Relaxed surfaces of SmRuGe (P4/nmm)

Miller indices refer to the conventional cell with roughly a = 4.3 Å, c = 6.7 Å. A slab's termination, or an adsorbate's site, needn't be the most stable one. Unless it was free, the lattice is the bulk crystal's, which may come from another functional.

A (001) slab (4 Ge, 4 Ru and 4 Sm atoms), relaxed in r2SCAN:
12
Lattice="4.2972 0 0 0 4.2972 0 0 0 26.3001" pbc="T T F"
Sm 3.223 3.223 7.806
Ge 1.074 1.074 8.486
Ru 3.223 1.074 9.803
Ru 1.074 3.223 9.803
Ge 3.223 3.223 11.134
Sm 1.074 1.074 11.907
Sm 3.223 3.223 14.394
Ge 1.074 1.074 15.166
Ru 3.223 1.074 16.497
Ru 1.074 3.223 16.497
Ge 3.223 3.223 17.814
Sm 1.074 1.074 18.494
